Relaxed crystal structures

BaGd2O4 (Cmcm), relaxed in r2SCAN:
{"group": "Cmcm", "cell": {"a": 3.476, "b": 11.483, "c": 11.514}, "sites": [["Ba", "4c", 0, 0.3872, 0.25], ["Gd", "8f", 0, 0.1336, 0.0713], ["O", "4b", 0, 0.5, 0], ["O", "4c", 0, 0.0554, 0.25], ["O", "8f", 0, 0.2388, 0.6035]]}

BaSb2O4 (P21), relaxed in r2SCAN:
{"group": "P2_1", "cell": {"a": 5.977, "b": 4.527, "c": 11.721, "beta": 93.94}, "sites": [["Ba", "2a", 0.7357, 0.25, 0.0822], ["Sb", "2a", 0.3128, 0.8538, 0.2252], ["Sb", "2a", 0.6783, 0.1877, 0.4469], ["O", "2a", 0.5263, 0.7338, 0.118], ["O", "2a", 0.153, 0.0986, 0.1129], ["O", "2a", 0.5347, 0.1628, 0.293], ["O", "2a", 0.4065, 0.1132, 0.5313]]}

BaBi2O4 (P21/m), relaxed in r2SCAN:
{"group": "P2_1/m", "cell": {"a": 5.676, "b": 4.517, "c": 10.583, "beta": 98.53}, "sites": [["Ba", "2e", 0.0139, 0.25, 0.1664], ["Bi", "2e", 0.5112, 0.25, 0.7939], ["Bi", "2e", 0.7239, 0.25, 0.481], ["O", "2e", 0.3702, 0.25, 0.5213], ["O", "2e", 0.5278, 0.25, 0.2539], ["O", "2e", 0.7931, 0.25, 0.9421], ["O", "2e", 0.8068, 0.25, 0.6885]]}

BaPb2O4 (C2/m), relaxed in r2SCAN:
{"group": "C2/m", "cell": {"a": 6.23, "b": 6.102, "c": 13.055, "beta": 93.81}, "sites": [["Ba", "4i", 0.7738, 0, 0.1093], ["Pb", "4i", 0.2785, 0, 0.2517], ["Pb", "4i", 0.7131, 0, 0.4024], ["O", "4i", 0.2566, 0, 0.0879], ["O", "4i", 0.3524, 0, 0.4137], ["O", "8j", 0.0566, 0.2689, 0.2531]]}

BaAl2O4 (R-3), relaxed in r2SCAN:
{"group": "R-3", "cell": {"a": 5.598, "c": 27.418}, "sites": [["Ba", "6c", 0, 0, 0.2877], ["Al", "6c", 0, 0, 0.0634], ["Al", "6c", 0, 0, 0.4385], ["O", "3a", 0, 0, 0], ["O", "3b", 0, 0, 0.5], ["O", "18f", 0.2328, 0.3431, 0.0777]]}

BaBi2O4 (C2/m), relaxed in r2SCAN:
{"group": "C2/m", "cell": {"a": 7.152, "b": 3.753, "c": 9.19, "beta": 102.4}, "sites": [["Ba", "2a", 0, 0, 0], ["Bi", "4i", 0.8084, 0, 0.3342], ["O", "4i", 0.3688, 0, 0.1673], ["O", "4i", 0.1255, 0, 0.4103]]}
